Relaxed point defects in MgAl2O4 (P4122)

Each is one defect in a periodic cell, named by the atoms that it adds and removes. Nearby atoms may have rearranged, and its site needn't be the most stable one. Unless it was free, the lattice is the bulk crystal's, which may come from another functional.

One interstitial Ag atom (AgAl32Mg16O64, charge +1), loosely relaxed in r2SCAN:
113
Lattice="5.6934 5.6934 -8.0059 5.6934 -5.6934 -8.0059 -5.6934 5.6934 -8.0059" pbc="T T T"
Mg 4.271 5.705 -22.01
O 4.172 2.932 -20.112
Mg 5.8 4.207 -20.135
O 7.233 2.843 -19.935
O 4.213 5.66 -19.741
O 2.697 4.207 -18.251
O 5.841 4.214 -18.141
O 5.745 1.516 -18.035
Al 1.401 2.836 -17.98
Al 7.088 2.835 -18.003
Al 4.278 4.956 -18.049
O 2.721 7.288 -18.017
O 2.782 1.511 -17.886
O 8.475 1.506 -17.886
O 4.197 6.101 -16.598
O 1.518 2.784 -16.071
O 7.165 2.789 -16.085
Al 2.81 7.194 -16.068
O 1.481 8.507 -16.111
O 7.216 0.045 -15.955
O 1.472 0.05 -15.954
O 9.867 0.071 -16.032
Mg 5.709 1.3 -15.965
Mg -0.01 1.414 -15.977
Al 8.529 1.409 -15.991
O 1.55 5.764 -15.985
Al 2.821 1.305 -15.944
Ag 4.189 4.27 -15.894
O 4.202 2.356 -15.641
Al 1.453 4.245 -15.001
Al 7.111 4.239 -14.999
Al 1.445 9.939 -15.007
O 2.918 7.152 -14.151
O 8.592 1.506 -14.065
O -0.068 4.208 -14.066
O -0.086 9.888 -14.073
Mg 4.266 -0.064 -13.983
O 2.831 1.393 -13.972
O 5.618 4.145 -13.97
Mg -1.418 5.708 -14.011
O -0.058 7.213 -13.97
O -0.105 1.51 -13.907
O 5.643 1.402 -13.843
Al 4.273 2.643 -13.839
O 2.891 4.163 -13.848
Mg 4.288 5.737 -13.79
Al 7.153 1.441 -12.964
Al 1.463 7.115 -13.029
Al 1.4 1.433 -12.941
Al 8.402 -1.504 -12.102
O 7.197 -0.099 -12.076
O -1.517 2.998 -12.136
Al 2.856 -1.443 -11.988
Mg 5.663 -1.441 -11.988
O 1.515 -0.099 -12.046
O 4.172 2.872 -12.023
Mg -0.002 4.34 -12.02
Al 2.828 4.269 -11.961
Mg 5.678 4.264 -11.957
O 1.519 5.634 -12.044
O -1.532 5.68 -11.968
O 7.143 -2.851 -11.94
O 4.177 -0.108 -11.923
O 1.489 2.917 -11.898
O 7.184 2.92 -11.921
O 4.177 5.615 -11.868
Al 4.233 1.404 -10.974
Al -1.456 1.674 -11.004
Al -1.464 7.17 -10.97
Al 4.238 7.147 -10.948
O 2.805 -1.533 -10.087
O 0.095 1.56 -10.127
O -2.914 4.212 -10.117
O 2.78 4.196 -10.075
O 5.749 -4.177 -10.008
Mg 1.467 0.01 -10.027
Mg 7.045 0.015 -10.035
O 5.739 1.513 -10.042
Al 1.415 2.874 -10.009
Al 7.056 2.879 -10.024
O 0.048 4.194 -9.972
Mg 1.399 5.706 -10.001
O 5.746 -1.522 -9.942
O 2.79 1.508 -9.898
O 5.74 4.196 -9.941
Al 4.239 -1.458 -8.987
Al -1.467 4.246 -9.027
Al 4.232 4.255 -8.985
O 1.508 2.808 -8.101
O 1.472 0.062 -7.967
O 4.173 0.066 -8.049
Al 2.839 1.402 -8.005
Mg 5.689 1.401 -8.007
Mg 0.025 1.488 -8.03
O -1.54 5.646 -8.001
O 4.174 -2.899 -7.889
O -1.524 2.829 -7.918
O 4.181 2.793 -7.907
Al 1.428 4.242 -7.003
O 2.882 1.513 -6.103
Al 4.274 -2.814 -6.011
O -0.083 1.475 -6
Al -1.414 2.837 -6.014
Al 4.282 2.838 -6.023
O -0.062 4.14 -6.03
O 2.878 -1.476 -5.92
O -2.817 4.136 -5.891
O 2.897 4.2 -5.917
Al 1.423 1.418 -5.027
O -1.505 2.854 -4.096
Al 2.816 -1.353 -4.016
O 1.471 -0.059 -4.044
Mg 1.392 0.015 -1.993

One interstitial Ag atom (AgAl32Mg16O64, charge +3), loosely relaxed in r2SCAN:
113
Lattice="5.6934 5.6934 -8.0059 5.6934 -5.6934 -8.0059 -5.6934 5.6934 -8.0059" pbc="T T T"
Mg 4.306 5.686 -22.012
Al 2.861 4.291 -20.032
Mg 5.692 4.348 -19.973
O 4.195 5.626 -19.973
O 7.204 3.077 -19.795
O 5.777 1.538 -18.069
O 2.8 4.132 -18.11
Mg 1.42 5.643 -18.001
O 8.488 1.519 -17.932
Al 7.123 2.909 -17.938
O 5.771 4.223 -17.92
O 2.813 7.16 -17.924
Al 4.249 4.29 -17.037
O 1.412 2.372 -16.439
Al 2.863 1.18 -16.182
O 7.199 2.79 -16.084
O 1.517 8.444 -16.126
O 7.208 0.065 -15.974
Mg 5.717 1.381 -16.032
Al 8.541 1.389 -16.004
O 4.178 5.766 -16.025
Al 2.882 7.124 -16.049
O 4.078 2.833 -15.895
O 1.518 5.779 -15.894
Ag 1.98 3.515 -15.129
Al 1.462 9.872 -15.019
O 2.866 1.59 -14.15
O 8.619 1.485 -14.114
O 5.646 4.163 -14.065
Al 1.29 5.574 -14.11
O 2.8 7.143 -14.06
Mg 4.299 -0.026 -14.027
O -0.021 1.52 -14.008
O 5.664 1.462 -13.991
Al -1.385 2.82 -14.033
Al 4.449 2.782 -13.963
O 0.027 4.266 -14.014
Mg 4.396 5.733 -13.991
O 0.118 7.066 -13.952
O -0.031 9.814 -14.037
O 2.898 4.468 -13.755
Al 7.186 1.412 -13.013
Al 1.433 1.464 -12.975
Al 1.506 7.445 -12.822
O 1.474 5.73 -12.165
O -1.476 2.87 -12.129
O 4.207 2.883 -12.123
O -1.452 8.576 -12.14
O 7.223 -2.803 -11.988
Mg 5.709 -1.395 -12.028
Al 2.879 -1.332 -11.96
O 7.224 -0.083 -12.049
O 1.532 -0.015 -12.027
O 4.2 -0.043 -11.998
Mg 5.727 4.269 -12.012
O -1.482 5.599 -12.006
O 4.194 5.613 -11.951
O 1.534 2.946 -11.918
O 7.217 2.869 -11.938
Mg -0.032 4.243 -11.94
Al 2.918 4.264 -11.908
Al -1.396 7.117 -11.067
Al -1.434 1.438 -11.013
Al 4.267 1.432 -11.004
Al 4.233 7.143 -11.026
Al 7.088 -2.932 -10.183
O 2.843 -1.46 -10.052
O 5.781 1.471 -10.074
O -2.87 4.14 -10.13
O 2.797 4.208 -10.09
O 5.785 -1.562 -9.99
Mg 1.434 0.025 -9.98
O 0.074 1.527 -10.05
Al 7.119 2.806 -10.039
Al 1.418 2.851 -9.984
O 5.757 4.131 -9.987
O 0.087 4.194 -9.956
Mg 1.41 5.715 -9.988
O -2.846 7.085 -10.028
O 2.824 1.528 -9.91
Al 4.307 -1.459 -8.985
Al -1.434 4.203 -9.025
Al 4.262 4.219 -9.011
Mg 5.628 -4.449 -8.077
Mg 5.669 1.439 -8.089
O 1.526 2.8 -8.094
O -1.468 5.717 -8.057
O 4.22 0.065 -8.034
Mg 0.02 1.418 -8.007
Al 2.863 1.407 -8.009
O -4.165 5.624 -8.018
O 4.158 5.704 -8.047
O 4.231 -2.928 -7.913
O 1.53 0.078 -7.933
O -1.509 2.786 -7.887
O 4.216 2.786 -7.897
Al 1.48 -1.448 -7.009
Al 1.463 4.254 -7.009
O 2.938 1.518 -6.103
O -0.051 4.193 -6.055
Mg 4.202 -0.005 -6.013
O -0.055 1.533 -5.962
Al -1.367 2.879 -5.999
Al 4.255 2.886 -6.016
O 2.935 -1.537 -5.933
O -2.8 4.167 -5.895
O 2.914 4.201 -5.916
Al 1.47 1.429 -5.035
O 1.532 -0.101 -4.112
O -1.532 2.897 -4.11
Al 2.865 -1.444 -4.029
O 0.072 1.417 -2.16
Mg 1.413 -0.071 -2.076

One interstitial Ag atom (AgAl32Mg16O64, charge -1), loosely relaxed in r2SCAN:
113
Lattice="5.6934 5.6934 -8.0059 5.6934 -5.6934 -8.0059 -5.6934 5.6934 -8.0059" pbc="T T T"
Mg 5.669 4.275 -20.05
O 4.136 5.609 -19.974
O 7.155 2.871 -19.924
Al 4.249 7.119 -19.041
O 5.733 1.48 -18.059
O 2.772 4.16 -18.128
Al 7.071 2.809 -18.027
O 5.726 4.164 -17.984
O 2.818 7.218 -17.974
O 8.462 1.496 -17.879
Al 4.212 4.199 -17.027
O 1.582 2.532 -16.339
O 1.53 8.525 -16.151
Al 2.852 1.336 -16.063
O 7.133 2.762 -16.112
O 1.564 5.947 -16.145
Al 2.883 7.186 -16.112
Mg 5.654 1.394 -16.011
Al 8.476 1.363 -16.021
O 4.159 5.714 -16.038
O 7.147 0.032 -15.94
O 4.182 2.77 -15.915
Ag 0.32 3.493 -15.04
Al 7.132 4.211 -15.038
Al 1.399 9.9 -14.996
Al 1.908 5.101 -14.691
O 2.876 1.485 -14.121
O 8.496 1.454 -14.09
Mg -1.288 5.677 -14.05
O 2.867 7.047 -14.144
O -0.123 9.973 -14.08
Mg 4.234 -0.036 -14.011
Mg 9.89 -0.026 -14.011
O 5.584 1.464 -13.96
Al 4.283 2.816 -13.999
O 5.676 4.125 -14.045
O -0.099 7.512 -14.046
O -0.143 1.372 -13.924
Mg 4.462 5.685 -13.944
O 3.115 4.238 -13.803
O 0.653 5.47 -13.624
Al 1.415 1.448 -13.036
Al 7.067 1.411 -12.986
Al 1.316 7.029 -12.969
O 1.499 -0.079 -12.066
O 7.156 -0.103 -12.055
O 4.208 2.847 -12.073
O -1.534 2.884 -12.078
Mg 0.087 4.335 -12.094
O -1.544 8.599 -12.114
Al 2.806 -1.453 -12.012
Mg 5.652 -1.46 -12.014
Al 8.512 -1.43 -11.999
O 4.154 -0.111 -11.969
Mg 5.728 4.223 -12.007
Al -2.829 4.304 -12.017
O -1.491 5.617 -12.001
O 7.175 -2.826 -11.944
O 1.523 2.901 -11.926
O 7.193 2.864 -11.919
Al 2.932 4.307 -11.914
O 4.314 5.59 -11.926
O 1.795 5.729 -11.746
Al -1.437 7.125 -11.057
Al 4.221 1.4 -11.003
Al 4.182 7.094 -11.001
Al 7.082 -2.925 -10.07
O 2.772 -1.533 -10.108
O 0.053 1.477 -10.067
O 5.744 1.499 -10.075
O 2.81 4.115 -10.053
O -2.895 4.178 -10.131
O 5.729 -1.561 -9.995
Mg 1.394 -0.035 -10.024
Mg 7.072 -0.027 -10.041
Al 1.399 2.816 -10.03
Al 7.099 2.834 -10.033
O 0.058 4.152 -9.986
O 5.759 4.157 -9.963
O -2.86 7.102 -10.008
O 2.766 1.464 -9.924
Mg 1.399 5.645 -9.915
Al 4.233 -1.481 -8.998
Al -1.454 4.234 -9.045
Al 4.248 4.211 -9.013
Mg 5.66 -4.464 -8.074
O 4.171 0.078 -8.088
O 1.47 2.768 -8.108
O -1.508 5.713 -8.051
O 4.113 5.702 -8.053
O 4.035 -2.997 -7.976
O 1.489 0.033 -7.977
Mg -0.002 1.377 -8.03
Al 2.83 1.383 -8.015
Mg 5.679 1.471 -8.021
O -4.175 5.666 -7.99
O -1.494 2.783 -7.924
O 4.131 2.797 -7.941
Al 1.393 4.204 -7.005
O 2.89 1.483 -6.12
O -0.039 1.516 -5.983
Al -1.432 2.807 -6.004
Al 4.225 2.899 -6.038
O -0.109 4.154 -6.045
Al 4.083 -2.92 -5.918
O 2.828 -1.521 -5.902
O -2.828 4.116 -5.916
O 2.833 4.173 -5.913
Al 1.47 1.414 -5.015
O 1.515 -0.09 -4.063
O -1.55 2.837 -4.118
O 0.025 1.442 -2.094
Mg 1.41 -0.03 -2.032

One interstitial Ag atom (AgAl32Mg16O64, atomic moments summing to 0.7 μB), loosely relaxed in r2SCAN:
113
Lattice="5.6934 5.6934 -8.0059 5.6934 -5.6934 -8.0059 -5.6934 5.6934 -8.0059" pbc="T T T"
Mg 4.252 5.7 -21.977
O 4.16 2.917 -20.095
Mg 5.802 4.207 -20.146
O 7.242 2.838 -19.944
O 4.182 5.578 -19.748
O 2.621 4.169 -18.26
O 5.866 4.18 -18.176
Al 4.227 4.776 -18.053
O 2.576 7.345 -18.059
O 5.747 1.514 -18.033
Al 7.105 2.826 -18.011
O 2.77 1.509 -17.898
O 8.477 1.502 -17.882
O 4.136 6.199 -17.021
O 1.49 2.783 -16.081
O 7.187 2.79 -16.079
Al 2.812 7.161 -16.123
O 1.465 8.51 -16.1
O 9.855 0.071 -16.011
Al 2.814 1.347 -15.956
Mg 5.677 1.338 -15.963
Mg -0.018 1.413 -15.962
Al 8.523 1.409 -15.972
O 1.543 5.76 -15.993
Mg -0.002 7.095 -16.003
O 1.469 0.06 -15.948
O 7.199 0.056 -15.947
Ag 4.724 4.412 -15.849
O 4.158 2.446 -15.697
Al 1.495 4.242 -15.012
Al 1.44 9.942 -15.008
O 2.902 7.169 -14.161
O 8.581 1.504 -14.051
O -0.096 9.884 -14.073
Mg 4.255 -0.04 -13.991
O 2.823 1.416 -13.988
Al -1.404 2.853 -13.968
O -0.038 4.183 -14.045
Mg -1.392 5.69 -13.991
O -0.062 7.21 -13.959
O 5.621 1.43 -13.866
O -0.106 1.49 -13.895
Al 4.246 2.703 -13.888
O 5.71 4.121 -13.873
O 2.904 4.165 -13.851
Mg 4.277 5.747 -13.813
Al 7.128 1.466 -12.959
Al 1.465 7.109 -13.034
Al 1.401 1.441 -12.933
Al 8.375 -1.496 -12.11
O 1.523 -0.103 -12.057
O 7.164 -0.092 -12.091
O -1.517 2.919 -12.06
O 7.119 -2.851 -11.955
Al 2.858 -1.442 -12
Mg 5.646 -1.439 -12.003
O 4.166 2.883 -12.037
Mg -0.002 4.298 -11.992
Al 2.829 4.275 -11.97
O 1.514 5.633 -12.039
O 4.169 -0.098 -11.939
O 1.513 2.93 -11.902
O 7.156 2.943 -11.915
Mg 5.668 4.286 -11.933
O -1.515 5.65 -11.948
O 4.167 5.629 -11.877
Al 4.22 1.418 -10.993
Al -1.468 7.147 -10.964
Al 4.231 7.154 -10.955
Al -1.474 1.562 -10.845
O 0.194 1.582 -10.161
O 2.814 -1.536 -10.092
O -2.929 4.233 -10.094
O 2.782 4.204 -10.065
O 5.733 -4.18 -10.006
Al 7.064 -2.86 -9.979
O 5.718 -1.523 -9.957
Mg 1.469 0.011 -10.032
Mg 7.02 0.026 -10.043
O 5.693 1.526 -10.033
Al 1.435 2.878 -9.997
Al 7.004 2.901 -10.014
Mg 1.393 5.706 -9.993
O 2.812 1.512 -9.891
O 0.055 4.205 -9.949
O 5.721 4.223 -9.926
Al 4.237 -1.458 -8.973
Al -1.472 4.252 -9.022
Al 4.22 4.261 -8.967
Mg -0.008 1.397 -8.051
O 1.501 2.79 -8.088
O 1.557 0.054 -7.963
O 4.197 0.059 -8.027
Al 2.856 1.404 -7.998
O -1.55 5.669 -8.01
O 4.172 -2.901 -7.869
O -1.526 2.812 -7.938
O 4.179 2.797 -7.895
Al 1.475 -1.452 -6.957
Al 1.41 4.236 -7.01
O 2.897 1.5 -6.087
O -0.073 1.505 -5.982
Al -1.42 2.835 -6.035
Al 4.274 2.829 -6.012
O -0.084 4.156 -6.046
O 2.924 -1.495 -5.881
O -2.816 4.148 -5.903
O 2.881 4.186 -5.921
Al 1.426 1.41 -5.024
O -1.513 2.858 -4.103
Al 2.826 -1.389 -3.979
O 1.49 -0.053 -4.023
Mg 1.394 0.025 -1.983

One interstitial Ag atom (AgAl32Mg16O64, charge +2, atomic moments summing to 0.9 μB), loosely relaxed in r2SCAN:
113
Lattice="5.6934 5.6934 -8.0059 5.6934 -5.6934 -8.0059 -5.6934 5.6934 -8.0059" pbc="T T T"
O 4.185 2.939 -20.104
Mg 5.767 4.221 -20.096
O 7.205 2.862 -19.902
O 4.214 5.708 -19.82
O 2.843 4.301 -18.152
O 5.775 4.27 -18.051
O 5.744 1.51 -18.024
Al 1.421 2.833 -17.972
Al 7.075 2.837 -17.993
Al 4.374 5.352 -18.016
O 2.821 7.208 -17.986
O 2.787 1.503 -17.875
O 8.473 1.494 -17.9
O 4.205 6.03 -16.253
O 1.545 2.784 -16.071
O 7.157 2.773 -16.097
Ag 4.077 4.079 -16.066
O 1.491 8.498 -16.126
O 1.452 0.021 -15.964
O 7.232 0.019 -15.965
O 9.875 0.068 -16.048
Mg 5.738 1.247 -15.963
Al 8.538 1.396 -16.012
O 1.55 5.771 -15.971
Al 2.805 7.199 -15.994
Al 2.795 1.234 -15.946
O 4.201 2.262 -15.651
Al 7.116 4.241 -15.038
Al 1.413 4.252 -15.006
Al 1.439 9.92 -14.994
O 8.591 1.509 -14.08
O 5.552 4.137 -14.107
O -0.09 4.222 -14.082
O 2.892 7.182 -14.105
O -0.081 9.888 -14.057
Mg 4.272 -0.082 -13.967
Mg 9.972 0.012 -14.026
O 2.828 1.371 -13.981
O -0.063 7.219 -13.971
Al -1.412 8.543 -14.019
O 8.598 -1.487 -13.902
O -0.104 1.523 -13.925
O 2.895 4.143 -13.918
Mg 4.272 5.739 -13.898
O 5.64 1.396 -13.848
Al 4.26 2.623 -13.841
Al 1.392 1.414 -12.951
Al 7.157 1.423 -12.975
Al 1.441 7.132 -13.005
O -1.52 3.059 -12.196
O 1.515 5.623 -12.059
Al 8.476 -1.461 -12.049
Al 2.851 -1.443 -11.979
Mg 5.686 -1.436 -11.974
O 1.503 -0.1 -12.022
O 7.22 -0.092 -12.04
O 4.167 2.874 -12.043
Al 2.832 4.276 -11.981
Mg 5.669 4.269 -11.999
Mg -0.007 4.36 -12.04
O -1.541 5.698 -11.969
O 7.201 -2.817 -11.882
O 4.18 -0.106 -11.907
O 1.465 2.894 -11.896
O 7.196 2.906 -11.929
O 4.172 5.613 -11.931
Al -1.49 1.745 -11.123
Al 4.239 1.411 -10.971
Al 4.238 7.132 -10.968
Al -1.462 7.186 -10.968
O 2.8 -1.535 -10.077
O -0.047 1.423 -10.098
O -2.91 4.178 -10.13
O 2.781 4.193 -10.097
O 5.753 -4.179 -10.023
Mg 1.499 -0.007 -10.008
Mg 7.061 0.01 -10.01
O 5.759 1.511 -10.046
Al 1.418 2.87 -10.014
Al 7.06 2.872 -10.031
O 0.035 4.141 -9.989
O 5.736 4.185 -9.971
Mg 1.401 5.692 -10.012
O 5.782 -1.521 -9.925
O 2.771 1.516 -9.907
Al 4.251 -1.453 -8.999
Al -1.471 4.211 -9.025
Al 4.234 4.255 -9.001
O 4.17 0.075 -8.065
O 1.501 2.808 -8.116
Mg 5.68 -4.283 -7.989
O 1.475 0.078 -7.971
Al 2.843 1.413 -8.001
Mg 5.682 1.408 -8.006
Mg 0.043 1.502 -7.955
O -1.544 5.61 -7.993
O 4.175 -2.899 -7.911
O -1.519 2.815 -7.894
O 4.178 2.802 -7.912
Al 1.447 4.232 -6.986
Al 4.263 -2.8 -6.052
O 2.876 1.53 -6.101
Mg 4.262 0.031 -6.012
Al -1.412 2.84 -5.978
O -0.047 4.14 -6.012
O 2.857 -1.463 -5.945
O -0.073 1.496 -5.949
O -2.82 4.14 -5.878
Al 1.438 1.448 -4.995
O 1.461 -0.063 -4.055
O -1.505 2.869 -4.077
Al 2.811 -1.327 -4.04
Mg 1.378 0.003 -2.006
